Relaxed point defects in Sr4As2O (I4/mmm)

Each is one defect in a periodic cell, named by the atoms that it adds and removes. Nearby atoms may have rearranged, and its site needn't be the most stable one. Unless it was free, the lattice is the bulk crystal's, which may come from another functional.

Sr in place of one O atom (As16O7Sr33, charge +4), relaxed in r2SCAN+rVV10:
56
Lattice="-9.6542 0 0 0 -9.6542 0 -4.8271 -4.8271 16.2842" pbc="T T T"
Sr -7.141 -9.658 0.04
Sr -4.804 -7.26 0.033
Sr -9.647 -7.152 0.033
Sr -7.214 -4.868 0.069
O -4.822 -4.866 0.136
O -9.65 -4.813 0.052
Sr -2.431 -4.849 0.103
Sr -4.841 -2.462 0.125
Sr -2.509 -0.042 0.055
Sr -9.648 -2.514 0.311
As -7.287 -7.327 2.226
As -2.338 -7.342 2.204
As -7.265 -2.37 2.26
As -2.4 -2.374 2.25
Sr -4.832 -9.658 2.945
Sr -4.842 -4.908 2.871
Sr -9.632 -4.927 2.963
Sr -9.64 -9.647 3.16
Sr -2.454 -7.266 5.346
Sr -2.527 -2.489 5.326
Sr -7.198 -7.27 5.385
Sr -7.111 -2.482 5.354
As -4.821 -9.7 6.017
As -9.669 -4.922 5.974
As -4.822 -4.878 5.978
As -9.662 -9.649 6.066
Sr -9.653 -2.484 7.888
Sr -9.659 -7.267 8.141
Sr -12.069 -9.698 8.197
Sr -7.236 -9.7 8.182
Sr -7.226 -4.881 8.177
Sr -2.428 -4.882 8.188
O -12.028 -12.118 8.327
Sr -4.819 -12.09 8.258
O -7.239 -7.291 8.304
Sr -4.824 -7.297 8.253
O -7.266 -2.463 8.268
O -12.069 -7.289 8.381
As -9.642 -9.68 10.424
As -9.64 -4.911 10.389
As -4.839 -4.84 10.406
As -4.838 -9.665 10.512
Sr -11.565 -12.121 10.823
Sr -7.688 -12.122 10.814
Sr -11.952 -7.322 10.935
Sr -7.359 -7.337 10.922
Sr -4.791 -12.101 12.267
Sr -4.873 -5.47 13.304
Sr -9.639 -9.639 13.517
Sr -9.655 -4.933 13.491
Sr -4.844 -9.214 13.636
As -7.18 -12.174 14.102
As -12.071 -12.128 14.103
As -7.251 -7.26 14.179
As -12.103 -7.231 14.191
O -9.652 -4.859 16.267

Sr in place of one O atom (As16O7Sr33, charge -2), loosely relaxed in r2SCAN+rVV10:
56
Lattice="-9.6542 0 0 0 -9.6542 0 -4.8271 -4.8271 16.2842" pbc="T T T"
Sr -0.004 -9.65 0.015
Sr -7.223 -4.838 0.032
Sr -4.817 -2.428 0.032
Sr -2.571 -9.64 0.313
Sr -9.671 -7.08 0.313
As -7.257 -2.399 2.181
As -7.191 -7.207 2.251
As -2.547 -7.102 2.262
As -2.447 -2.463 2.251
Sr -5.019 -9.593 2.835
Sr -4.791 -4.859 2.848
Sr -9.712 -4.633 2.84
Sr -9.462 -9.843 2.93
Sr -2.366 -7.288 5.294
Sr -7.303 -7.181 5.317
Sr -7.186 -2.465 5.309
Sr -2.471 -2.347 5.318
As -4.825 -9.656 5.943
As -9.645 -4.823 5.945
As -9.67 -9.634 5.988
As -4.848 -4.804 5.973
Sr -7.242 -9.655 8.095
O -7.237 -7.241 8.127
Sr -4.823 -7.241 8.097
O -2.409 -7.241 8.129
Sr -2.409 -4.828 8.098
Sr -9.649 -2.408 8.096
O -7.236 -2.415 8.117
O -2.41 -2.413 8.128
Sr -4.824 -12.074 8.193
Sr -12.064 -9.654 8.191
Sr -9.65 -7.241 8.191
Sr -7.231 -4.827 8.195
As -9.626 -9.679 10.315
As -4.831 -9.662 10.342
As -9.646 -4.822 10.344
As -4.805 -4.847 10.299
Sr -11.999 -12.132 10.969
Sr -7.292 -12.014 10.988
Sr -7.174 -7.304 10.969
Sr -12.108 -7.193 10.99
Sr -4.998 -4.653 13.36
Sr -4.763 -9.851 13.466
Sr -9.69 -9.616 13.456
Sr -9.46 -4.885 13.464
As -12.027 -12.028 14.028
As -11.942 -7.359 14.019
As -7.277 -7.268 14.031
As -7.205 -12.099 14.105
Sr -4.811 -7.39 15.981
Sr -11.916 -4.834 15.984
Sr -9.66 -12.051 16.242
O -9.653 -9.653 16.228
O -4.823 -9.657 16.231
Sr -7.255 -9.642 16.241
O -9.652 -4.828 16.253

Sr in place of one O atom (As16O7Sr33, charge +3, atomic moments summing to 0.2 μB), relaxed in r2SCAN+rVV10:
56
Lattice="-9.6542 0 0 0 -9.6542 0 -4.8271 -4.8271 16.2842" pbc="T T T"
Sr -4.823 -7.268 0.035
Sr -9.654 -7.211 0.005
Sr -7.217 -4.872 0.048
O -9.649 -4.826 0.005
Sr -2.46 -0.02 0.018
Sr -2.425 -4.861 0.099
Sr -4.82 -2.459 0.099
Sr -7.186 -0.032 0.062
Sr -9.644 -2.485 0.341
As -7.262 -7.302 2.228
As -2.385 -7.305 2.229
As -7.208 -2.437 2.265
As -2.429 -2.41 2.269
Sr -4.798 -9.674 2.918
Sr -9.625 -4.955 2.948
Sr -4.851 -4.885 2.907
Sr -9.68 -9.615 3.093
Sr -2.511 -2.498 5.35
Sr -7.14 -2.444 5.344
Sr -7.192 -7.294 5.364
Sr -2.459 -7.249 5.368
As -9.639 -9.655 6.04
As -4.83 -9.695 6.019
As -9.662 -4.919 5.976
As -4.828 -4.876 6.001
Sr -9.651 -2.474 7.9
Sr -9.651 -7.272 8.14
Sr -12.06 -9.696 8.171
Sr -7.239 -9.695 8.21
Sr -12.084 -4.879 8.223
Sr -7.226 -4.878 8.183
Sr -4.825 -12.096 8.269
O -12.066 -7.289 8.339
Sr -4.826 -7.294 8.276
O -12.034 -2.46 8.283
O -7.27 -2.459 8.296
O -7.238 -7.286 8.354
As -9.649 -9.672 10.414
As -9.655 -4.897 10.392
As -4.841 -4.852 10.434
As -4.814 -9.68 10.505
Sr -11.592 -12.092 10.841
Sr -7.713 -12.128 10.84
Sr -11.945 -7.341 10.955
Sr -7.353 -7.303 10.951
Sr -4.827 -12.112 12.281
Sr -4.805 -5.445 13.41
Sr -9.68 -4.922 13.521
Sr -9.615 -9.649 13.56
Sr -4.842 -9.219 13.667
As -12.078 -12.151 14.082
As -7.231 -12.118 14.085
As -12.061 -7.268 14.17
As -7.238 -7.254 14.17
O -9.647 -9.693 16.217
O -9.651 -4.862 16.238

Sr in place of one O atom (As16O7Sr33, charge -1, atomic moments summing to 0.4 μB), loosely relaxed in r2SCAN+rVV10:
56
Lattice="-9.6542 0 0 0 -9.6542 0 -4.8271 -4.8271 16.2842" pbc="T T T"
Sr -9.661 -9.649 0.039
Sr -7.218 -4.829 0.033
Sr -4.826 -2.432 0.034
Sr -2.592 -9.633 0.329
Sr -9.678 -7.062 0.327
As -7.19 -7.207 2.242
As -2.439 -2.467 2.24
As -7.267 -2.389 2.196
As -2.535 -7.111 2.267
Sr -5.052 -9.576 2.853
Sr -4.778 -4.872 2.854
Sr -9.728 -4.605 2.863
Sr -9.479 -9.822 3.053
Sr -2.373 -7.283 5.312
Sr -7.304 -7.127 5.334
Sr -7.15 -2.5 5.338
Sr -2.525 -2.345 5.334
As -4.825 -9.669 5.94
As -9.633 -4.826 5.943
As -9.683 -9.621 6.026
As -4.842 -4.809 5.966
Sr -7.239 -9.656 8.065
O -7.238 -7.24 8.125
Sr -4.823 -7.246 8.087
O -2.41 -7.241 8.132
Sr -2.405 -4.828 8.086
Sr -9.649 -2.412 8.065
O -7.236 -2.415 8.113
O -2.411 -2.413 8.127
Sr -4.825 -12.07 8.223
Sr -12.069 -9.653 8.198
Sr -9.651 -7.236 8.199
Sr -7.235 -4.826 8.224
As -9.629 -9.676 10.323
As -4.843 -9.658 10.341
As -4.792 -4.859 10.26
As -9.648 -4.808 10.341
Sr -11.946 -12.133 10.966
Sr -7.325 -11.981 10.979
Sr -7.173 -7.357 10.966
Sr -12.101 -7.2 10.981
Sr -4.97 -4.683 13.247
Sr -9.433 -4.903 13.449
Sr -4.745 -9.881 13.452
Sr -9.708 -9.597 13.46
As -12.027 -12.026 14.035
As -11.957 -7.343 14.013
As -7.278 -7.264 14.037
As -7.186 -12.123 14.097
Sr -4.807 -7.406 15.966
Sr -11.905 -4.838 15.967
Sr -9.652 -12.046 16.231
O -9.653 -9.652 16.205
Sr -7.259 -9.651 16.227
O -4.821 -9.659 16.204
O -9.654 -4.829 16.24

Sr in place of one As atom (As15O8Sr33, charge +1, atomic moments summing to 0.5 μB), relaxed in r2SCAN+rVV10:
56
Lattice="-9.6542 0 0 0 -9.6542 0 -4.8271 -4.8271 16.2842" pbc="T T T"
Sr -7.234 -9.584 0.014
Sr -7.24 -4.738 0.03
Sr -2.423 -9.582 0.062
O -9.654 -9.519 0.142
O -4.826 -4.755 0.078
Sr -4.822 -2.344 0.085
Sr -9.664 -2.313 0.158
O -4.83 -9.596 0.254
As -7.215 -7.101 2.184
As -2.432 -7.104 2.183
As -7.298 -2.364 2.316
As -2.381 -2.401 2.331
Sr -9.629 -8.964 2.646
Sr -9.681 -5.036 2.773
Sr -4.78 -4.864 2.751
Sr -4.849 -9.585 2.85
Sr -9.651 -1.933 4.374
Sr -2.516 -7.269 5.337
Sr -7.139 -7.145 5.346
Sr -6.736 -2.574 5.358
Sr -2.914 -2.527 5.452
As -9.644 -4.699 5.879
As -4.825 -9.714 6.005
As -4.815 -4.924 5.963
Sr -7.345 -9.697 7.981
O -7.248 -7.259 7.966
O -2.404 -7.266 7.987
Sr -11.993 -9.681 8.104
Sr -9.652 -7.139 8.094
Sr -4.83 -7.346 8.216
Sr -7.174 -4.834 8.243
Sr -2.468 -4.85 8.178
Sr -9.643 -2.528 8.211
O -12.088 -12.091 8.327
O -7.215 -12.085 8.438
Sr -4.831 -11.991 8.474
As -9.648 -9.606 10.323
As -4.823 -9.593 10.421
As -9.66 -4.9 10.357
As -4.802 -4.916 10.381
Sr -12.017 -12.047 10.981
Sr -7.289 -11.943 10.99
Sr -7.273 -7.302 10.992
Sr -12.035 -7.239 10.995
Sr -4.863 -4.859 13.413
Sr -9.629 -4.793 13.414
Sr -9.686 -9.604 13.46
Sr -4.788 -9.457 13.489
As -12.008 -12.016 14.064
As -7.299 -12.04 14.076
As -12.054 -7.154 14.123
As -7.253 -7.147 14.119
Sr -4.823 -11.965 15.998
O -4.826 -9.567 16.196
Sr -9.66 -12.01 16.276
Sr -7.24 -9.577 16.255

Sr in place of one As atom (As15O8Sr33, charge +3), relaxed in r2SCAN+rVV10:
56
Lattice="-9.6542 0 0 0 -9.6542 0 -4.8271 -4.8271 16.2842" pbc="T T T"
Sr -9.604 -7.233 0.04
Sr -4.77 -7.238 0.011
Sr -7.192 -4.828 0.002
Sr -9.606 -2.426 0.015
Sr -4.764 -2.418 0.04
O -4.799 -9.654 0.074
Sr -2.355 -9.654 0.124
Sr -2.362 -4.83 0.073
O -9.553 -9.659 0.157
O -9.609 -4.828 0.155
O -4.771 -4.829 0.167
As -7.181 -7.216 2.219
As -7.173 -2.434 2.211
As -2.357 -7.259 2.348
As -2.35 -2.394 2.351
Sr -9.085 -9.663 2.616
Sr -5.22 -9.639 2.686
Sr -9.556 -4.81 2.814
Sr -4.845 -4.846 2.774
Sr -2.279 -9.658 4.169
Sr -7.129 -7.079 5.374
Sr -7.097 -2.565 5.351
Sr -2.474 -6.699 5.488
Sr -2.478 -2.937 5.519
As -4.767 -9.659 5.871
As -9.62 -4.831 5.972
As -4.858 -4.836 5.983
O -7.223 -7.25 7.924
O -7.22 -2.4 7.92
O -2.385 -2.444 8.031
Sr -7.162 -9.653 8.132
O -12.04 -7.212 8.055
Sr -4.81 -12.077 8.202
Sr -2.437 -9.654 8.161
Sr -9.623 -7.209 8.183
Sr -4.809 -7.232 8.184
Sr -7.22 -4.824 8.22
Sr -9.618 -2.443 8.168
Sr -12.041 -4.83 8.48
As -9.61 -9.652 10.297
As -4.814 -9.653 10.356
As -9.575 -4.821 10.394
As -4.855 -4.824 10.394
Sr -12.013 -12 11.064
Sr -7.218 -12.035 11.071
Sr -12.034 -7.312 11.057
Sr -7.202 -7.272 11.063
Sr -4.882 -4.82 13.444
Sr -4.793 -9.666 13.481
Sr -9.602 -9.646 13.463
Sr -9.491 -4.84 13.47
As -7.183 -12.07 14.143
As -12.025 -12.014 14.086
As -12.009 -7.298 14.086
As -7.186 -7.242 14.141
Sr -12.005 -4.83 15.981

Sr in place of one As atom (As15O8Sr33, charge +5), relaxed in r2SCAN+rVV10:
56
Lattice="-9.6542 0 0 0 -9.6542 0 -4.8271 -4.8271 16.2842" pbc="T T T"
O -9.659 -9.557 0.04
Sr -4.832 -7.185 0.008
Sr -7.235 -4.769 0.028
Sr -2.422 -4.768 0.038
O -4.829 -9.609 0.082
O -9.654 -4.804 0.096
Sr -9.655 -2.375 0.099
Sr -4.83 -2.365 0.068
O -4.829 -4.768 0.264
As -7.234 -7.228 2.239
As -2.424 -7.214 2.228
Sr -9.669 -9.162 2.444
As -7.294 -2.303 2.37
As -2.353 -2.293 2.378
Sr -9.646 -5.261 2.674
Sr -4.816 -9.546 2.817
Sr -4.839 -4.858 2.758
Sr -9.652 -2.303 4.18
Sr -2.633 -7.029 5.347
Sr -7.017 -7.04 5.36
Sr -6.662 -2.531 5.465
Sr -2.974 -2.535 5.483
As -9.65 -4.768 5.876
As -4.82 -9.618 5.974
As -4.828 -4.863 6
O -7.266 -7.237 7.862
O -2.379 -7.234 7.866
O -7.231 -2.364 7.929
O -2.415 -2.361 7.931
Sr -4.823 -7.197 8.222
Sr -9.649 -7.102 8.214
Sr -12.073 -4.807 8.19
Sr -7.225 -4.807 8.184
Sr -7.118 -9.618 8.262
Sr -2.53 -9.615 8.265
Sr -9.649 -2.502 8.273
Sr -4.827 -12.063 8.432
As -9.648 -9.613 10.212
As -4.828 -9.591 10.414
As -9.648 -4.808 10.382
As -4.821 -4.84 10.4
Sr -12.057 -12.059 11.135
Sr -7.24 -12.071 11.135
Sr -12.054 -7.169 11.131
Sr -7.256 -7.173 11.126
Sr -9.651 -9.61 13.428
Sr -4.831 -9.481 13.498
Sr -4.822 -4.909 13.504
Sr -9.663 -4.781 13.539
As -12.001 -11.985 14.1
As -7.319 -11.983 14.101
As -12.066 -7.207 14.157
As -7.252 -7.209 14.157
Sr -4.827 -11.99 15.937
Sr -12.047 -14.431 16.272
Sr -7.267 -14.428 16.253

Sr in place of one As atom (As15O8Sr33, charge -1), relaxed in r2SCAN+rVV10:
56
Lattice="-9.6542 0 0 0 -9.6542 0 -4.8271 -4.8271 16.2842" pbc="T T T"
Sr -4.737 -7.252 0
Sr -7.196 -4.854 0.022
O -9.53 -9.663 0.108
Sr -9.615 -7.243 0.095
Sr -2.361 -4.821 0.087
Sr -9.58 -2.423 0.052
Sr -2.319 -9.689 0.177
O -9.614 -4.831 0.239
As -7.083 -7.231 2.163
As -7.08 -2.465 2.178
As -2.445 -7.316 2.296
As -2.455 -2.407 2.279
Sr -8.901 -9.655 2.733
Sr -4.981 -9.651 2.845
Sr -4.818 -4.81 2.802
Sr -9.66 -4.75 2.899
Sr -1.842 -9.709 4.396
Sr -7.233 -7.073 5.31
Sr -2.58 -6.801 5.327
Sr -7.276 -2.539 5.306
Sr -2.548 -2.928 5.394
As -4.644 -9.651 5.894
As -9.726 -4.847 6.039
As -4.961 -4.82 5.961
Sr -9.719 -11.883 7.97
Sr -7.113 -9.639 7.974
Sr -9.726 -7.385 7.995
O -7.294 -12.04 8.116
O -7.283 -7.238 8.097
Sr -4.847 -7.127 8.222
Sr -7.412 -4.814 8.241
Sr -4.854 -2.499 8.187
Sr -2.597 -9.641 8.285
O -12.098 -12.088 8.415
Sr -11.947 -4.824 8.438
O -12.106 -7.21 8.493
As -9.641 -9.65 10.343
As -4.959 -9.647 10.359
As -9.626 -4.816 10.448
As -4.915 -4.803 10.384
Sr -7.305 -11.977 10.916
Sr -7.306 -7.315 10.926
Sr -11.995 -12.052 10.982
Sr -11.983 -7.246 11.002
Sr -4.812 -9.665 13.414
Sr -4.894 -4.812 13.428
Sr -9.626 -9.664 13.503
Sr -9.412 -4.809 13.499
As -7.144 -12.058 14.096
As -12.069 -12.017 14.073
As -12.068 -7.31 14.088
As -7.141 -7.26 14.097
Sr -11.971 -4.814 16.01
O -9.561 -4.833 16.074
O -9.594 -9.663 16.164
Sr -9.599 -7.244 16.256

Sr in place of one As atom (As15O8Sr33, charge +2, atomic moments summing to 0.2 μB), loosely relaxed in r2SCAN+rVV10:
56
Lattice="-9.6542 0 0 0 -9.6542 0 -4.8271 -4.8271 16.2842" pbc="T T T"
O -4.779 -9.647 0.039
Sr -9.6 -7.229 0.047
Sr -4.764 -7.232 -0.001
Sr -9.602 -2.413 0.037
Sr -4.761 -2.409 0.037
O -9.608 -4.821 0.147
O -4.769 -4.819 0.092
Sr -2.36 -4.825 0.078
Sr -2.339 -9.652 0.151
O -9.539 -9.648 0.154
As -7.15 -7.196 2.185
As -7.154 -2.433 2.207
As -2.386 -7.263 2.35
As -2.372 -2.407 2.338
Sr -9.013 -9.638 2.663
Sr -5.155 -9.627 2.725
Sr -9.574 -4.812 2.843
Sr -4.842 -4.837 2.768
Sr -2.137 -9.694 4.233
Sr -7.153 -7.084 5.348
Sr -7.154 -2.528 5.334
Sr -2.499 -6.757 5.485
Sr -2.521 -2.914 5.522
As -4.717 -9.668 5.872
As -9.647 -4.841 5.978
As -4.877 -4.833 5.981
O -7.222 -7.245 7.964
O -7.238 -2.401 7.956
Sr -7.161 -9.651 8.089
O -12.049 -7.227 8.108
Sr -9.628 -7.239 8.143
Sr -9.646 -2.418 8.113
Sr -4.83 -12.088 8.219
Sr -2.448 -9.67 8.162
Sr -4.816 -7.235 8.199
Sr -7.253 -4.824 8.221
O -12.069 -2.465 8.174
Sr -12.028 -4.844 8.484
As -9.607 -9.656 10.312
As -4.837 -9.657 10.357
As -9.584 -4.834 10.404
As -4.869 -4.84 10.392
Sr -12.01 -12.012 11.019
Sr -7.25 -12.024 11.025
Sr -12.027 -7.323 11.032
Sr -7.212 -7.277 11.026
Sr -4.876 -4.812 13.435
Sr -4.797 -9.666 13.47
Sr -9.601 -9.637 13.471
Sr -9.492 -4.839 13.474
As -7.171 -12.068 14.129
As -12.028 -12.012 14.069
As -12.011 -7.282 14.075
As -7.173 -7.24 14.132
Sr -11.992 -4.818 15.996
Sr -12.018 -9.647 16.279

Sr in place of one As atom (As15O8Sr33, charge +4, atomic moments summing to 0.2 μB), relaxed in r2SCAN+rVV10:
56
Lattice="-9.6542 0 0 0 -9.6542 0 -4.8271 -4.8271 16.2842" pbc="T T T"
Sr -7.223 -9.606 0.02
Sr -4.827 -7.188 0.008
Sr -7.234 -4.771 0.025
Sr -2.419 -4.765 0.049
O -9.655 -9.559 0.088
O -4.825 -9.61 0.106
O -9.652 -4.804 0.095
Sr -9.654 -2.369 0.118
Sr -4.828 -2.365 0.082
O -4.828 -4.77 0.232
As -7.223 -7.208 2.228
As -2.425 -7.2 2.225
As -7.277 -2.329 2.358
As -2.372 -2.317 2.364
Sr -9.664 -9.141 2.531
Sr -9.638 -5.243 2.673
Sr -4.809 -9.556 2.811
Sr -4.843 -4.844 2.756
Sr -9.656 -2.297 4.171
Sr -2.604 -7.058 5.349
Sr -7.039 -7.084 5.362
Sr -6.677 -2.492 5.468
Sr -2.955 -2.502 5.495
As -9.661 -4.78 5.872
As -4.83 -9.612 5.964
As -4.83 -4.859 5.99
O -7.259 -7.231 7.884
O -2.39 -7.226 7.891
O -7.223 -2.375 7.961
O -2.433 -2.375 7.972
Sr -7.157 -9.619 8.234
Sr -2.497 -9.616 8.224
Sr -4.824 -7.2 8.225
Sr -9.652 -7.135 8.185
Sr -12.078 -4.81 8.202
Sr -7.232 -4.807 8.181
Sr -9.653 -2.461 8.222
Sr -4.831 -12.061 8.452
As -9.651 -9.615 10.263
As -4.827 -9.58 10.402
As -9.65 -4.804 10.366
As -4.829 -4.843 10.406
Sr -7.274 -12.062 11.104
Sr -12.033 -12.039 11.1
Sr -12.045 -7.191 11.095
Sr -7.261 -7.178 11.094
Sr -9.642 -9.61 13.428
Sr -4.837 -9.492 13.486
Sr -4.815 -4.897 13.48
Sr -9.664 -4.785 13.519
As -12.003 -12.005 14.095
As -7.305 -11.991 14.097
As -12.066 -7.201 14.149
As -7.247 -7.204 14.149
Sr -4.827 -11.999 15.959
Sr -7.257 -14.432 16.278
